Relaxed structures: Pm-3m ScPt(111) on P63/mmc MoS2(0001)

4 cells of ScPt(111) on 9 of MoS2(0001), with [1-10] along [11-20]; the film is strained by +2.6% and +2.6% in the plane and −1.9% along its normal. The learned potential PET-MAD placed the film on the substrate, for up to three pairs of terminations. DFT then relaxed up to 6 Å on each side of the interface, with the rest of the substrate held and the rest of the film rigid, and the same atoms of each slab alone.

The interface (36 Mo, 28 Pt, 72 S and 28 Sc atoms), relaxed in r2SCAN+rVV10:
164
Lattice="9.5243 0 0 -4.7622 8.2483 0 0 0 50.4" pbc="T T F"
S 1.586 0.918 7.612
S 4.761 0.918 7.612
S 7.936 0.918 7.612
S -0.001 3.667 7.612
S 3.174 3.667 7.612
S 6.348 3.667 7.612
S -1.589 6.417 7.612
S 1.586 6.417 7.612
S 4.761 6.417 7.612
Mo -0.002 1.833 9.168
Mo 3.173 1.833 9.168
Mo 6.347 1.833 9.168
Mo -1.59 4.583 9.168
Mo 1.585 4.583 9.168
Mo 4.76 4.583 9.168
Mo -3.177 7.332 9.168
Mo -0.002 7.332 9.168
Mo 3.173 7.332 9.168
S 1.585 0.918 10.724
S 4.76 0.918 10.724
S 7.935 0.918 10.724
S -0.002 3.668 10.724
S 3.173 3.668 10.724
S 6.348 3.668 10.724
S -1.589 6.417 10.724
S 1.585 6.417 10.724
S 4.76 6.417 10.724
S 0 1.833 13.773
S 3.175 1.833 13.773
S 6.349 1.833 13.773
S -1.587 4.582 13.773
S 1.587 4.582 13.773
S 4.762 4.582 13.773
S -3.175 7.332 13.773
S 0 7.332 13.773
S 3.175 7.332 13.773
Mo 1.587 0.916 15.329
Mo 4.762 0.916 15.329
Mo 7.937 0.916 15.329
Mo 0 3.666 15.329
Mo 3.175 3.666 15.329
Mo 6.349 3.666 15.329
Mo -1.587 6.415 15.329
Mo 1.587 6.415 15.329
Mo 4.762 6.415 15.329
S 0 1.833 16.885
S 3.175 1.833 16.885
S 6.349 1.833 16.885
S -1.587 4.582 16.885
S 1.587 4.582 16.885
S 4.762 4.582 16.885
S -3.175 7.332 16.885
S 0 7.332 16.885
S 3.175 7.332 16.885
S 1.587 0.916 19.975
S 4.762 0.916 19.975
S 7.937 0.916 19.975
S 0 3.666 19.975
S 3.175 3.666 19.975
S 6.349 3.666 19.975
S -1.587 6.415 19.975
S 1.587 6.415 19.975
S 4.762 6.415 19.975
Mo 0 1.833 21.53
Mo 3.175 1.833 21.53
Mo 6.349 1.833 21.53
Mo -1.587 4.582 21.53
Mo 1.587 4.582 21.53
Mo 4.762 4.582 21.53
Mo -3.175 7.332 21.53
Mo 0 7.332 21.53
Mo 3.175 7.332 21.53
S 1.587 0.916 23.086
S 4.762 0.916 23.086
S 7.937 0.916 23.086
S 0 3.666 23.086
S 3.175 3.666 23.086
S 6.349 3.666 23.086
S -1.587 6.415 23.086
S 1.587 6.415 23.086
S 4.762 6.415 23.086
S 0.009 1.823 26.091
S 3.185 1.837 26.115
S 6.354 1.839 26.12
S -1.59 4.582 26.104
S 1.605 4.581 26.105
S 4.771 4.585 26.115
S -3.177 7.342 26.091
S 0.007 7.347 26.104
S 3.195 7.342 26.091
Mo 0.007 3.636 27.64
Mo -1.606 6.434 27.643
Mo 1.625 6.438 27.641
Mo 1.593 0.919 27.662
Mo 4.768 0.946 27.66
Mo 7.95 0.917 27.662
Mo 3.211 3.654 27.66
Mo 6.335 3.659 27.66
Mo 4.77 6.423 27.662
S 0.012 1.842 29.247
S -1.528 4.615 29.219
S 1.555 4.61 29.207
S 0.009 7.277 29.219
S 3.181 7.33 29.248
S 3.162 1.821 29.334
S 6.383 1.823 29.345
S 4.774 4.612 29.334
S -3.161 7.333 29.253
Sc 4.768 0.721 31.107
Sc 3.012 3.771 31.116
Sc 6.53 3.775 31.106
Sc -0.001 0.014 31.233
Pt 0.006 5.513 32.263
Pt 2.321 1.343 32.37
Pt 7.233 1.337 32.373
Pt 4.771 5.585 32.37
Sc 0.014 2.847 32.927
Sc -2.304 6.843 32.912
Sc 2.319 6.835 32.927
Sc 4.786 2.748 33.354
Pt 4.789 0.007 33.887
Pt -2.362 4.115 33.886
Pt 2.42 4.114 33.879
Pt -4.723 8.242 33.969
Sc 0.01 5.511 34.845
Sc 7.22 1.349 34.943
Sc 2.357 1.365 34.944
Sc 4.775 5.553 34.944
Pt -0.011 2.844 35.731
Pt -2.36 6.883 35.705
Pt 2.31 6.866 35.731
Pt 4.744 2.791 35.961
Sc 0.028 0.004 36.732
Sc 4.79 0.004 36.732
Sc -2.353 4.128 36.732
Sc 2.409 4.128 36.732
Pt 2.409 1.378 37.661
Pt 7.172 1.378 37.661
Pt 0.028 5.503 37.661
Pt 4.79 5.503 37.661
Sc 0.024 2.751 38.574
Sc 4.787 2.751 38.574
Sc -2.357 6.875 38.574
Sc 2.405 6.875 38.574
Pt 0.019 0.003 39.581
Pt 4.781 0.003 39.581
Pt -2.362 4.127 39.581
Pt 2.4 4.127 39.581
Sc 2.402 1.375 40.403
Sc 7.164 1.375 40.403
Sc 0.021 5.499 40.403
Sc 4.783 5.499 40.403
Pt 0.019 2.749 41.264
Pt 4.781 2.749 41.264
Pt -2.362 6.874 41.264
Pt 2.4 6.874 41.264
Sc 0.021 0 42.388
Sc 4.784 0 42.388
Sc -2.36 4.125 42.388
Sc 2.403 4.125 42.388
Pt 2.404 1.376 42.855
Pt 7.166 1.376 42.855
Pt 0.023 5.5 42.855
Pt 4.785 5.5 42.855

The strained slab of Pm-3m ScPt(111) alone (28 Pt and 28 Sc atoms), relaxed in r2SCAN+rVV10:
56
Lattice="9.5243 0 0 -4.7622 8.2483 0 0 0 25.6" pbc="T T F"
Sc -0.016 0.039 7.019
Sc 4.746 0.039 7.019
Sc -2.397 4.163 7.019
Sc 2.365 4.163 7.019
Pt 2.369 1.411 7.91
Pt 7.132 1.411 7.91
Pt -0.012 5.535 7.91
Pt 4.751 5.535 7.91
Sc -0.002 2.781 8.727
Sc 4.76 2.781 8.727
Sc -2.383 6.905 8.727
Sc 2.379 6.905 8.727
Pt 0.016 0.02 9.62
Pt 4.778 0.02 9.62
Pt -2.365 4.144 9.62
Pt 2.397 4.144 9.62
Sc 2.395 1.399 10.595
Sc 7.157 1.399 10.595
Sc 0.014 5.523 10.595
Sc 4.776 5.523 10.595
Pt -0.023 2.796 11.475
Pt 4.739 2.796 11.475
Pt -2.404 6.92 11.475
Pt 2.358 6.92 11.475
Sc 0.034 0.013 12.427
Sc 4.796 0.013 12.427
Sc -2.347 4.137 12.427
Sc 2.415 4.137 12.427
Pt 2.415 1.388 13.357
Pt 7.177 1.388 13.357
Pt 0.034 5.512 13.357
Pt 4.796 5.512 13.357
Sc 0.03 2.76 14.27
Sc 4.792 2.76 14.27
Sc -2.351 6.884 14.27
Sc 2.411 6.884 14.27
Pt 0.024 0.012 15.276
Pt 4.786 0.012 15.276
Pt -2.357 4.136 15.276
Pt 2.405 4.136 15.276
Sc 2.407 1.384 16.099
Sc 7.169 1.384 16.099
Sc 0.026 5.509 16.099
Sc 4.788 5.509 16.099
Pt 0.025 2.759 16.96
Pt 4.787 2.759 16.96
Pt -2.357 6.883 16.96
Pt 2.406 6.883 16.96
Sc 0.027 0.01 18.083
Sc 4.789 0.01 18.083
Sc -2.354 4.134 18.083
Sc 2.408 4.134 18.083
Pt 2.409 1.386 18.55
Pt 7.172 1.386 18.55
Pt 0.028 5.51 18.55
Pt 4.791 5.51 18.55

The interface (36 Mo, 28 Pt, 72 S and 28 Sc atoms), relaxed in r2SCAN+rVV10:
164
Lattice="9.5243 0 0 -4.7622 8.2483 0 0 0 50.4" pbc="T T F"
S 1.586 0.918 7.531
S 4.761 0.918 7.531
S 7.936 0.918 7.531
S -0.001 3.667 7.531
S 3.174 3.667 7.531
S 6.348 3.667 7.531
S -1.589 6.417 7.531
S 1.586 6.417 7.531
S 4.761 6.417 7.531
Mo -0.002 1.833 9.086
Mo 3.173 1.833 9.086
Mo 6.347 1.833 9.086
Mo -1.59 4.583 9.086
Mo 1.585 4.583 9.086
Mo 4.76 4.583 9.086
Mo -3.177 7.332 9.086
Mo -0.002 7.332 9.086
Mo 3.173 7.332 9.086
S 1.585 0.918 10.642
S 4.76 0.918 10.642
S 7.935 0.918 10.642
S -0.002 3.668 10.642
S 3.173 3.668 10.642
S 6.348 3.668 10.642
S -1.589 6.417 10.642
S 1.585 6.417 10.642
S 4.76 6.417 10.642
S 0 1.833 13.692
S 3.175 1.833 13.692
S 6.349 1.833 13.692
S -1.587 4.582 13.692
S 1.587 4.582 13.692
S 4.762 4.582 13.692
S -3.175 7.332 13.692
S 0 7.332 13.692
S 3.175 7.332 13.692
Mo 1.587 0.916 15.247
Mo 4.762 0.916 15.247
Mo 7.937 0.916 15.247
Mo 0 3.666 15.247
Mo 3.175 3.666 15.247
Mo 6.349 3.666 15.247
Mo -1.587 6.415 15.247
Mo 1.587 6.415 15.247
Mo 4.762 6.415 15.247
S 0 1.833 16.803
S 3.175 1.833 16.803
S 6.349 1.833 16.803
S -1.587 4.582 16.803
S 1.587 4.582 16.803
S 4.762 4.582 16.803
S -3.175 7.332 16.803
S 0 7.332 16.803
S 3.175 7.332 16.803
S 1.587 0.916 19.893
S 4.762 0.916 19.893
S 7.937 0.916 19.893
S 0 3.666 19.893
S 3.175 3.666 19.893
S 6.349 3.666 19.893
S -1.587 6.415 19.893
S 1.587 6.415 19.893
S 4.762 6.415 19.893
Mo 0 1.833 21.449
Mo 3.175 1.833 21.449
Mo 6.349 1.833 21.449
Mo -1.587 4.582 21.449
Mo 1.587 4.582 21.449
Mo 4.762 4.582 21.449
Mo -3.175 7.332 21.449
Mo 0 7.332 21.449
Mo 3.175 7.332 21.449
S 1.587 0.916 23.004
S 4.762 0.916 23.004
S 7.937 0.916 23.004
S 0 3.666 23.004
S 3.175 3.666 23.004
S 6.349 3.666 23.004
S -1.587 6.415 23.004
S 1.587 6.415 23.004
S 4.762 6.415 23.004
S -0.025 1.821 26.085
S 3.198 1.819 26.084
S 6.349 1.81 26.136
S -1.593 4.585 26.067
S 1.585 4.609 26.085
S 4.765 4.585 26.066
S -3.177 7.326 26.065
S 0.018 7.343 26.134
S 3.153 7.342 26.134
Mo 1.586 0.919 27.613
Mo 0.001 3.666 27.618
Mo 3.171 3.664 27.616
Mo 6.348 3.671 27.63
Mo -1.595 6.414 27.629
Mo 4.765 6.411 27.629
Mo 4.752 0.92 27.702
Mo 7.945 0.921 27.703
Mo 1.586 6.404 27.702
S 0.04 1.855 29.217
S 3.135 1.853 29.213
S 1.588 4.538 29.215
S -1.576 4.573 29.195
S 4.745 4.573 29.195
S -3.175 7.351 29.192
S 6.349 1.866 29.273
S -0.031 7.316 29.275
S 3.202 7.312 29.274
Pt -0.824 4.148 31.464
Pt 3.984 4.08 31.456
Pt -3.215 8.181 31.469
Pt 1.57 8.221 31.523
Sc 1.551 2.72 31.897
Sc 6.339 2.697 31.983
Sc -0.799 6.876 31.988
Sc 3.911 6.854 31.989
Pt 8.732 1.341 33.056
Pt 3.924 1.386 33.054
Pt 1.536 5.452 33.058
Pt 6.319 5.476 33.131
Sc -0.821 4.086 33.988
Sc 3.924 4.104 33.981
Sc -3.198 8.236 33.993
Sc 1.553 8.229 33.987
Pt 1.545 2.734 34.805
Pt 6.296 2.725 34.811
Pt -0.818 6.857 34.816
Pt 3.903 6.869 34.81
Sc 8.7 1.349 35.757
Sc 3.935 1.355 35.756
Sc 1.557 5.474 35.757
Sc 6.316 5.477 35.776
Pt -0.821 4.099 36.697
Pt 3.941 4.099 36.697
Pt -3.202 8.223 36.697
Pt 1.56 8.223 36.697
Sc 1.56 2.725 37.627
Sc 6.323 2.725 37.627
Sc -0.821 6.849 37.627
Sc 3.941 6.849 37.627
Pt 3.942 1.348 38.58
Pt 8.704 1.348 38.58
Pt 1.561 5.472 38.58
Pt 6.323 5.472 38.58
Sc -0.818 4.099 39.449
Sc 3.944 4.099 39.449
Sc -3.199 8.223 39.449
Sc 1.563 8.223 39.449
Pt 1.563 2.721 40.387
Pt 6.325 2.721 40.387
Pt -0.818 6.845 40.387
Pt 3.944 6.845 40.387
Sc 3.944 1.35 41.329
Sc 8.706 1.35 41.329
Sc 1.563 5.475 41.329
Sc 6.325 5.475 41.329
Pt -0.819 4.095 42.144
Pt 3.944 4.095 42.144
Pt -3.2 8.219 42.144
Pt 1.563 8.219 42.144
Sc 1.56 2.725 43.005
Sc 6.322 2.725 43.005
Sc -0.821 6.849 43.005
Sc 3.941 6.849 43.005

The strained slab of Pm-3m ScPt(111) alone (28 Pt and 28 Sc atoms), relaxed in r2SCAN+rVV10:
56
Lattice="9.5243 0 0 -4.7622 8.2483 0 0 0 25.6" pbc="T T F"
Pt -0.847 4.111 7.076
Pt 3.915 4.111 7.076
Pt -3.228 8.235 7.076
Pt 1.534 8.235 7.076
Sc 1.523 2.742 7.559
Sc 6.285 2.742 7.559
Sc -0.858 6.866 7.559
Sc 3.904 6.867 7.559
Pt 3.906 1.367 8.603
Pt 8.668 1.367 8.604
Pt 1.525 5.491 8.603
Pt 6.287 5.491 8.603
Sc -0.863 4.12 9.517
Sc 3.899 4.12 9.517
Sc -3.244 8.244 9.517
Sc 1.518 8.244 9.517
Pt 1.498 2.757 10.385
Pt 6.26 2.756 10.385
Pt -0.883 6.881 10.385
Pt 3.879 6.881 10.385
Sc 3.904 1.369 11.299
Sc 8.666 1.369 11.3
Sc 1.523 5.493 11.299
Sc 6.285 5.493 11.299
Pt -0.844 4.111 12.245
Pt 3.918 4.111 12.245
Pt -3.226 8.235 12.245
Pt 1.536 8.235 12.245
Sc 1.536 2.736 13.175
Sc 6.299 2.736 13.175
Sc -0.844 6.861 13.175
Sc 3.918 6.861 13.175
Pt 3.918 1.36 14.127
Pt 8.681 1.36 14.127
Pt 1.537 5.484 14.127
Pt 6.299 5.484 14.127
Sc -0.842 4.111 14.997
Sc 3.92 4.111 14.997
Sc -3.223 8.235 14.997
Sc 1.539 8.235 14.997
Pt 1.539 2.733 15.934
Pt 6.301 2.733 15.934
Pt -0.842 6.857 15.934
Pt 3.92 6.857 15.934
Sc 3.92 1.362 16.877
Sc 8.682 1.362 16.877
Sc 1.539 5.486 16.877
Sc 6.301 5.486 16.877
Pt -0.842 4.107 17.692
Pt 3.92 4.107 17.692
Pt -3.224 8.231 17.692
Pt 1.539 8.231 17.692
Sc 1.536 2.737 18.553
Sc 6.298 2.737 18.553
Sc -0.845 6.861 18.553
Sc 3.917 6.861 18.553
